Relaxed structures from a DFT study of cyclo[CCHCHCHCHCH] adsorbed on Si-terminated C54-TiSi2(111) precovered with 18.4 Si per nm²

They can include metastable forms and reference structures, such as a clean host or a free molecule. Learned potentials proposed many of the starting structures, and made any amorphous part.

A slab (C6H5Si73Ti24), relaxed in rev-vdW-DF2 with the first 30 atoms held:
108
Lattice="11.8869 0 0 -3.2621 11.4608 0 0 0 27.5" pbc="T T F"
Si 0.07 2.651 6
Si 6.014 2.651 6
Si 2.945 6.471 6
Si 8.889 6.471 6
Si -0.123 10.292 6
Si 5.82 10.292 6
Si 3.042 1.896 6.934
Si 8.986 1.896 6.934
Si -0.026 5.716 6.934
Si 5.917 5.716 6.934
Si 2.849 9.536 6.934
Si 8.792 9.536 6.934
Ti 5.072 0.384 7.256
Ti 11.016 0.384 7.256
Ti 2.004 4.204 7.256
Ti 7.947 4.204 7.256
Ti -1.065 8.024 7.256
Ti 4.879 8.024 7.256
Ti -0.968 3.448 8.19
Ti 4.975 3.448 8.19
Ti 1.907 7.269 8.19
Ti 7.85 7.269 8.19
Ti -1.162 11.089 8.19
Ti 4.782 11.089 8.19
Si 1.062 1.936 8.512
Si 7.005 1.936 8.512
Si 3.937 5.757 8.512
Si 9.88 5.757 8.512
Si 0.868 9.577 8.512
Si 6.812 9.577 8.512
Si 3.986 1.198 9.434
Si 9.952 1.194 9.419
Si 0.933 5.033 9.404
Si 6.879 5.019 9.433
Si -2.127 8.838 9.422
Si 3.803 8.837 9.426
Si 2.91 3.454 9.657
Si 8.856 3.458 9.699
Si -0.163 7.275 9.699
Si 5.776 7.269 9.721
Si 2.7 11.105 9.71
Si 8.655 11.09 9.739
Si -0.012 2.713 10.618
Si 2.874 6.485 10.626
Si 8.784 6.461 10.639
Si -0.251 10.311 10.626
Si 5.96 2.69 10.667
Si 5.703 10.299 10.665
Ti 7.737 8.786 10.948
Ti 7.98 1.149 11.048
Ti -1.031 5.013 11.015
Ti 1.787 8.796 10.992
Ti 1.968 1.181 11.079
Ti 4.919 4.993 11.089
Ti 1.914 4.205 11.823
Ti -1.157 8.009 11.943
Ti 4.936 0.381 12.005
Ti 10.878 0.385 12.027
Ti 7.887 4.168 11.957
Ti 4.712 8.008 11.99
Si 3.927 2.727 12.082
Si 9.913 2.747 12.081
Si 0.943 6.545 12.129
Si 3.694 10.346 12.133
Si -2.241 10.308 12.221
Si 6.882 6.577 12.261
Si 6.895 1.863 13.129
Si 0.632 9.649 13.123
Si 6.598 9.598 13.101
Si 0.917 2.247 13.177
Si 9.632 5.745 13.158
Si 3.617 5.757 13.171
Si 8.532 8.131 13.248
Si 2.735 0.382 13.327
Si 2.512 8.123 13.408
Si -0.017 4.719 13.549
Si 8.778 0.422 13.559
Si 5.823 4.756 13.566
Si 4.711 1.843 14.384
Si 2.812 3.619 14.356
Si 8.64 10.992 14.439
Si 10.669 1.76 14.494
Si 9.05 3.759 14.484
Si 4.39 9.986 14.594
Si 2.171 10.953 14.628
Si 1.231 6.479 14.723
Si 6.767 6.63 14.82
Si 4.569 7.551 14.783
Si 6.713 3.196 15.091
Si -0.131 8.344 15.096
Si 9.606 7.474 15.324
Si 7.678 9 15.393
Si 1.975 0.354 15.529
Si 0.993 2.55 15.627
Si 3.257 5.65 15.738
Si 8.54 5.52 16.163
Si 0.417 10.331 16.208
H 2.237 8.547 17.697
C 1.005 10.315 17.985
C 1.917 9.326 18.397
H 3.172 0.622 18.601
C 0.615 11.304 18.903
C 2.423 9.327 19.696
H 3.13 8.553 20.003
C 1.123 11.302 20.202
C 2.027 10.315 20.599
H 4.075 0.615 20.907
H 2.425 10.317 21.615

A slab (C6H5Si73Ti24), relaxed in rev-vdW-DF2 with the first 30 atoms held:
108
Lattice="11.8869 0 0 -3.2621 11.4608 0 0 0 27.5" pbc="T T F"
Si 0.07 2.651 6
Si 6.014 2.651 6
Si 2.945 6.471 6
Si 8.889 6.471 6
Si -0.123 10.292 6
Si 5.82 10.292 6
Si 3.042 1.896 6.934
Si 8.986 1.896 6.934
Si -0.026 5.716 6.934
Si 5.917 5.716 6.934
Si 2.849 9.536 6.934
Si 8.792 9.536 6.934
Ti 5.072 0.384 7.256
Ti 11.016 0.384 7.256
Ti 2.004 4.204 7.256
Ti 7.947 4.204 7.256
Ti -1.065 8.024 7.256
Ti 4.879 8.024 7.256
Ti -0.968 3.448 8.19
Ti 4.975 3.448 8.19
Ti 1.907 7.269 8.19
Ti 7.85 7.269 8.19
Ti -1.162 11.089 8.19
Ti 4.782 11.089 8.19
Si 1.062 1.936 8.512
Si 7.005 1.936 8.512
Si 3.937 5.757 8.512
Si 9.88 5.757 8.512
Si 0.868 9.577 8.512
Si 6.812 9.577 8.512
Si 4 1.227 9.402
Si 9.988 1.208 9.411
Si 0.935 5.003 9.441
Si 6.88 5.014 9.447
Si 3.803 8.843 9.418
Si -2.15 8.826 9.45
Si 2.695 11.102 9.613
Si 2.918 3.475 9.743
Si 8.856 3.458 9.742
Si -0.163 7.256 9.661
Si 8.687 11.078 9.7
Si 5.794 7.299 9.778
Si 2.923 6.525 10.599
Si 5.748 10.314 10.644
Si 5.918 2.648 10.664
Si -0.042 2.67 10.703
Si 8.77 6.491 10.65
Si -0.248 10.318 10.66
Ti 2.038 1.181 11.025
Ti 8.027 1.151 10.983
Ti -1.059 5.008 11.048
Ti 1.777 8.821 10.986
Ti 4.926 5.005 11.08
Ti 7.734 8.808 11.132
Ti 4.954 0.384 11.786
Ti 10.909 0.321 11.867
Ti -1.123 8.016 11.895
Ti 1.824 4.139 12.007
Ti 7.747 4.1 12.029
Si 0.959 6.526 12.035
Si 3.672 10.366 11.964
Ti 4.679 8.064 12.074
Si 9.927 2.735 12.224
Si 4.001 2.765 12.206
Si -2.222 10.305 12.177
Si 6.812 6.556 12.356
Si 6.8 1.628 13.065
Si 9.477 5.737 13.104
Si 3.513 5.825 13.062
Si 0.801 1.748 13.157
Si 0.674 9.914 13.204
Si 8.728 7.987 13.396
Si 2.305 8.112 13.423
Si 6.699 9.762 13.368
Si 8.976 0.63 13.52
Si 3.011 0.797 13.482
Si 5.529 4.595 13.595
Si -0.192 5.116 13.641
Si 4.425 9.892 14.318
Si 2.417 11.243 14.337
Si -2.666 11.146 14.423
Si 10.059 2.565 14.648
Si -0.978 8.563 14.626
Si 4.121 2.601 14.7
Si 6.348 6.521 14.834
Si 0.74 6.962 14.844
Si 6.85 3.102 14.851
Si 0.554 3.285 14.867
Si 2.684 4.442 14.949
Si 8.739 4.503 15.032
Si 4.268 7.623 14.979
Si -0.462 10.785 15.432
Si 7.586 9.902 15.593
Si 8.737 7.892 15.752
Si 5.622 1.443 16.171
Si 2.573 6.401 16.316
Si 7.747 5.914 16.676
H 11.172 1.084 16.965
C 6.659 10.773 16.982
H 5.268 9.142 17.339
C 10.294 0.601 17.403
C 5.561 10.16 17.614
C 9.564 1.276 18.382
C 4.828 10.834 18.59
H 9.864 2.281 18.686
C 8.45 0.67 18.964
H 3.969 10.347 19.055
H 7.866 1.204 19.715

A slab (C6H5Si73Ti24), relaxed in rev-vdW-DF2 with the first 30 atoms held:
108
Lattice="11.8869 0 0 -3.2621 11.4608 0 0 0 27.5" pbc="T T F"
Si 0.07 2.651 6
Si 6.014 2.651 6
Si 2.945 6.471 6
Si 8.889 6.471 6
Si -0.123 10.292 6
Si 5.82 10.292 6
Si 3.042 1.896 6.934
Si 8.986 1.896 6.934
Si -0.026 5.716 6.934
Si 5.917 5.716 6.934
Si 2.849 9.536 6.934
Si 8.792 9.536 6.934
Ti 5.072 0.384 7.256
Ti 11.016 0.384 7.256
Ti 2.004 4.204 7.256
Ti 7.947 4.204 7.256
Ti -1.065 8.024 7.256
Ti 4.879 8.024 7.256
Ti -0.968 3.448 8.19
Ti 4.975 3.448 8.19
Ti 1.907 7.269 8.19
Ti 7.85 7.269 8.19
Ti -1.162 11.089 8.19
Ti 4.782 11.089 8.19
Si 1.062 1.936 8.512
Si 7.005 1.936 8.512
Si 3.937 5.757 8.512
Si 9.88 5.757 8.512
Si 0.868 9.577 8.512
Si 6.812 9.577 8.512
Si 4.005 1.223 9.398
Si 9.968 1.204 9.428
Si 0.908 5.006 9.444
Si 6.882 5.008 9.439
Si -2.135 8.845 9.421
Si 3.827 8.827 9.407
Si 2.695 11.078 9.598
Si 8.858 3.447 9.737
Si 2.911 3.474 9.747
Si -0.174 7.256 9.672
Si 8.663 11.096 9.724
Si 5.789 7.269 9.752
Si 2.898 6.47 10.639
Si 8.792 6.489 10.62
Si -0.26 10.308 10.627
Si 5.753 10.324 10.645
Si 5.909 2.641 10.705
Si -0.025 2.708 10.713
Ti 1.785 8.78 10.911
Ti 7.977 1.131 11.029
Ti 2.027 1.18 10.993
Ti 7.748 8.797 10.978
Ti -1.064 5.022 11.128
Ti 4.924 4.982 11.056
Ti 4.936 0.343 11.758
Ti -1.161 8.055 11.914
Si 3.659 10.313 11.943
Ti 10.905 0.38 12.019
Ti 7.824 4.129 12.001
Ti 1.841 4.188 12.014
Si 0.91 6.553 12.057
Ti 4.692 8.018 12.063
Si 9.877 2.717 12.196
Si 6.9 6.616 12.239
Si -2.236 10.353 12.174
Si 3.966 2.721 12.273
Si 0.729 9.771 13.002
Si 0.969 1.888 13.114
Si 3.641 5.769 13.109
Si 6.617 9.643 13.079
Si 6.683 1.559 13.156
Si 9.449 5.86 13.214
Si 2.419 8.093 13.328
Si 8.685 8.217 13.337
Si 2.991 0.612 13.374
Si 8.789 0.412 13.528
Si 5.798 4.835 13.528
Si -0.176 5.156 13.751
Si 2.286 11.119 14.331
Si 4.369 9.851 14.376
Si 8.687 11.151 14.506
Si 10.496 1.683 14.636
Si 8.914 3.562 14.582
Si -0.746 8.563 14.563
Si 4.197 2.628 14.734
Si 6.666 6.748 14.735
Si 6.601 3.089 14.884
Si 0.728 3.347 14.889
Si 0.957 6.979 14.871
Si 4.435 7.537 14.94
Si 2.808 4.497 15.001
Si 7.668 9.058 15.332
Si -0.944 10.879 15.271
Si 8.772 5.745 15.543
Si 4.239 0.638 16.156
Si 9.571 7.847 16.206
Si 2.745 6.449 16.366
C -1.676 8.31 17.902
H -2.755 10.192 17.997
H -0.447 6.532 18.116
C -0.728 7.497 18.549
C -2.014 9.547 18.479
C -0.13 7.914 19.737
C -1.413 9.963 19.668
H -1.681 10.927 20.103
H 0.608 7.275 20.225
C -0.469 9.148 20.295
H 0.004 9.476 21.222

A slab (C6H5Si73Ti24), relaxed in rev-vdW-DF2 with the first 30 atoms held:
108
Lattice="11.8869 0 0 -3.2621 11.4608 0 0 0 27.5" pbc="T T F"
Si 0.07 2.651 6
Si 6.014 2.651 6
Si 2.945 6.471 6
Si 8.889 6.471 6
Si -0.123 10.292 6
Si 5.82 10.292 6
Si 3.042 1.896 6.934
Si 8.986 1.896 6.934
Si -0.026 5.716 6.934
Si 5.917 5.716 6.934
Si 2.849 9.536 6.934
Si 8.792 9.536 6.934
Ti 5.072 0.384 7.256
Ti 11.016 0.384 7.256
Ti 2.004 4.204 7.256
Ti 7.947 4.204 7.256
Ti -1.065 8.024 7.256
Ti 4.879 8.024 7.256
Ti -0.968 3.448 8.19
Ti 4.975 3.448 8.19
Ti 1.907 7.269 8.19
Ti 7.85 7.269 8.19
Ti -1.162 11.089 8.19
Ti 4.782 11.089 8.19
Si 1.062 1.936 8.512
Si 7.005 1.936 8.512
Si 3.937 5.757 8.512
Si 9.88 5.757 8.512
Si 0.868 9.577 8.512
Si 6.812 9.577 8.512
Si 4 1.227 9.402
Si 9.989 1.206 9.412
Si 0.935 5.003 9.441
Si 6.88 5.014 9.447
Si 3.804 8.842 9.418
Si -2.149 8.827 9.451
Si 2.695 11.101 9.613
Si 2.919 3.475 9.743
Si 8.856 3.457 9.741
Si -0.162 7.255 9.661
Si 8.687 11.078 9.701
Si 5.794 7.298 9.777
Si 2.922 6.524 10.599
Si 5.747 10.313 10.645
Si 5.918 2.647 10.665
Si -0.041 2.669 10.704
Si 8.771 6.491 10.65
Si -0.249 10.317 10.66
Ti 8.026 1.15 10.982
Ti 2.036 1.18 11.026
Ti -1.058 5.007 11.047
Ti 1.778 8.821 10.986
Ti 4.925 5.005 11.079
Ti 7.734 8.806 11.129
Ti 4.954 0.384 11.786
Ti 10.91 0.319 11.871
Ti -1.122 8.018 11.894
Ti 1.824 4.141 12.005
Ti 7.747 4.1 12.027
Si 0.958 6.527 12.038
Si 3.672 10.365 11.969
Ti 4.679 8.062 12.072
Si 9.925 2.732 12.219
Si 3.999 2.764 12.205
Si -2.224 10.304 12.183
Si 6.812 6.556 12.354
Si 6.8 1.628 13.065
Si 9.479 5.736 13.102
Si 3.514 5.825 13.062
Si 0.803 1.754 13.155
Si 0.672 9.915 13.204
Si 8.732 7.985 13.392
Si 2.303 8.113 13.422
Si 6.699 9.752 13.364
Si 8.974 0.626 13.519
Si 3.011 0.796 13.48
Si 5.531 4.597 13.595
Si -0.192 5.112 13.642
Si 4.426 9.895 14.323
Si 2.416 11.242 14.336
Si -2.697 11.161 14.432
Si 10.061 2.566 14.64
Si -0.98 8.566 14.624
Si 4.122 2.604 14.697
Si 6.342 6.524 14.831
Si 0.736 6.963 14.841
Si 6.848 3.1 14.852
Si 0.555 3.283 14.874
Si 2.683 4.445 14.948
Si 8.738 4.502 15.03
Si 4.259 7.625 14.979
Si -0.491 10.797 15.43
Si 7.575 9.887 15.597
Si 8.742 7.888 15.746
Si 5.615 1.44 16.172
Si 2.567 6.402 16.316
Si 7.745 5.914 16.67
H 10.716 1.13 16.964
C 6.565 10.614 17.009
C 9.958 0.489 17.424
H 5.526 8.745 17.399
C 5.621 9.802 17.668
C 9.136 1.014 18.421
H 9.244 2.059 18.719
C 4.799 10.325 18.665
C 8.175 0.206 19.031
H 4.065 9.681 19.153
H 7.521 0.62 19.8

A slab (C6H5Si73Ti24), relaxed in rev-vdW-DF2 with the first 30 atoms held:
108
Lattice="11.8869 0 0 -3.2621 11.4608 0 0 0 27.5" pbc="T T F"
Si 0.07 2.651 6
Si 6.014 2.651 6
Si 2.945 6.471 6
Si 8.889 6.471 6
Si -0.123 10.292 6
Si 5.82 10.292 6
Si 3.042 1.896 6.934
Si 8.986 1.896 6.934
Si -0.026 5.716 6.934
Si 5.917 5.716 6.934
Si 2.849 9.536 6.934
Si 8.792 9.536 6.934
Ti 5.072 0.384 7.256
Ti 11.016 0.384 7.256
Ti 2.004 4.204 7.256
Ti 7.947 4.204 7.256
Ti -1.065 8.024 7.256
Ti 4.879 8.024 7.256
Ti -0.968 3.448 8.19
Ti 4.975 3.448 8.19
Ti 1.907 7.269 8.19
Ti 7.85 7.269 8.19
Ti -1.162 11.089 8.19
Ti 4.782 11.089 8.19
Si 1.062 1.936 8.512
Si 7.005 1.936 8.512
Si 3.937 5.757 8.512
Si 9.88 5.757 8.512
Si 0.868 9.577 8.512
Si 6.812 9.577 8.512
Si 4.006 1.224 9.398
Si 9.968 1.205 9.428
Si 0.907 5.006 9.444
Si 6.882 5.009 9.439
Si -2.134 8.845 9.421
Si 3.827 8.827 9.407
Si 2.695 11.078 9.598
Si 8.858 3.448 9.738
Si 2.911 3.474 9.747
Si -0.174 7.257 9.672
Si 8.663 11.096 9.723
Si 5.789 7.269 9.752
Si 2.898 6.471 10.639
Si 8.792 6.489 10.621
Si -0.26 10.309 10.627
Si 5.752 10.324 10.644
Si 5.91 2.642 10.705
Si -0.025 2.709 10.713
Ti 1.785 8.78 10.911
Ti 7.977 1.131 11.029
Ti 2.028 1.181 10.994
Ti 7.747 8.797 10.975
Ti -1.064 5.023 11.129
Ti 4.924 4.982 11.056
Ti 4.936 0.344 11.758
Ti -1.161 8.055 11.914
Si 3.659 10.314 11.943
Ti 10.905 0.381 12.017
Ti 7.826 4.13 12.003
Ti 1.841 4.189 12.014
Si 0.91 6.554 12.057
Ti 4.691 8.019 12.062
Si 9.878 2.717 12.196
Si 6.9 6.618 12.239
Si -2.237 10.352 12.174
Si 3.967 2.722 12.273
Si 0.727 9.772 13.002
Si 0.97 1.888 13.116
Si 3.641 5.77 13.109
Si 6.617 9.644 13.076
Si 6.683 1.561 13.156
Si 9.449 5.861 13.22
Si 2.418 8.094 13.328
Si 8.682 8.216 13.334
Si 2.993 0.613 13.376
Si 8.789 0.414 13.527
Si 5.798 4.837 13.529
Si -0.174 5.158 13.752
Si 2.285 11.12 14.33
Si 4.369 9.853 14.376
Si 8.686 11.154 14.503
Si 10.495 1.687 14.634
Si 8.916 3.57 14.585
Si -0.746 8.563 14.562
Si 4.199 2.633 14.733
Si 6.667 6.749 14.736
Si 6.604 3.091 14.883
Si 0.731 3.349 14.89
Si 0.958 6.981 14.872
Si 4.436 7.539 14.938
Si 2.809 4.5 15.002
Si 7.657 9.063 15.324
Si -0.947 10.879 15.271
Si 8.774 5.753 15.553
Si 4.235 0.642 16.152
Si 9.562 7.866 16.205
Si 2.748 6.452 16.366
C -1.716 8.406 17.891
H 8.935 10.19 17.954
H -0.333 6.749 18.134
C -2.157 9.622 18.445
C -0.697 7.693 18.549
C -1.591 10.113 19.622
C -0.134 8.185 19.724
H -1.94 11.059 20.039
H 0.659 7.624 20.221
C -0.578 9.397 20.26
H -0.131 9.784 21.177

A slab (Si73Ti24), relaxed in rev-vdW-DF2 with the first 30 atoms held:
97
Lattice="11.8869 0 0 -3.2621 11.4608 0 0 0 27.5" pbc="T T F"
Si 0.07 2.651 6
Si 6.014 2.651 6
Si 2.945 6.471 6
Si 8.889 6.471 6
Si -0.123 10.292 6
Si 5.82 10.292 6
Si 3.042 1.896 6.934
Si 8.986 1.896 6.934
Si -0.026 5.716 6.934
Si 5.917 5.716 6.934
Si 2.849 9.536 6.934
Si 8.792 9.536 6.934
Ti 5.072 0.384 7.256
Ti 11.016 0.384 7.256
Ti 2.004 4.204 7.256
Ti 7.947 4.204 7.256
Ti -1.065 8.024 7.256
Ti 4.879 8.024 7.256
Ti -0.968 3.448 8.19
Ti 4.975 3.448 8.19
Ti 1.907 7.269 8.19
Ti 7.85 7.269 8.19
Ti -1.162 11.089 8.19
Ti 4.782 11.089 8.19
Si 1.062 1.936 8.512
Si 7.005 1.936 8.512
Si 3.937 5.757 8.512
Si 9.88 5.757 8.512
Si 0.868 9.577 8.512
Si 6.812 9.577 8.512
Si 4.003 1.22 9.411
Si 9.984 1.212 9.415
Si 0.931 5.006 9.443
Si 6.876 5.012 9.438
Si -2.136 8.836 9.434
Si 3.814 8.849 9.413
Si 2.704 11.101 9.641
Si 2.913 3.469 9.737
Si 8.854 3.458 9.748
Si -0.159 7.262 9.656
Si 8.682 11.073 9.69
Si 5.785 7.29 9.765
Si 2.904 6.538 10.59
Si 8.774 6.484 10.625
Si 5.764 10.324 10.648
Si 5.903 2.647 10.678
Si -0.053 2.668 10.703
Si -0.213 10.312 10.663
Ti 8.009 1.16 10.987
Ti 4.895 4.994 11.03
Ti 1.823 8.831 11.014
Ti 2.041 1.183 11.052
Ti -1.074 5.016 11.058
Ti 7.757 8.783 11.091
Ti 4.95 0.37 11.839
Ti 10.931 0.356 11.875
Ti -1.162 8.028 11.86
Ti 7.723 4.117 12.031
Ti 1.786 4.154 11.975
Si 3.726 10.377 12.019
Si 0.924 6.558 12.055
Ti 4.723 8.053 12.082
Si -2.217 10.335 12.111
Si 3.959 2.759 12.226
Si 9.934 2.775 12.26
Si 6.811 6.54 12.276
Si 3.471 5.778 12.993
Si 6.779 1.669 13.069
Si 0.826 1.813 13.149
Si 9.438 5.78 13.1
Si 6.787 9.727 13.229
Si 0.907 9.87 13.263
Si 2.396 7.979 13.446
Si 8.979 0.74 13.477
Si 8.781 8.049 13.454
Si 2.975 0.731 13.578
Si 5.497 4.627 13.553
Si -0.228 5.098 13.632
Si 8.644 11.23 14.316
Si -0.897 8.865 14.422
Si 2.521 11.316 14.439
Si 4.669 10.094 14.481
Si 4.1 2.647 14.694
Si 10.031 2.622 14.734
Si 6.137 6.664 14.694
Si 6.843 3.184 14.83
Si 0.564 7.021 14.789
Si 0.547 3.294 14.899
Si 2.661 4.504 14.919
Si 8.724 4.61 15.055
Si 4.165 7.859 15.071
Si -1.165 11.002 15.518
Si 7.995 7.988 15.665
Si 6.959 10.131 15.677
Si 5.633 1.598 16.215
Si 2.437 6.502 16.247
Si 7.435 5.876 16.631
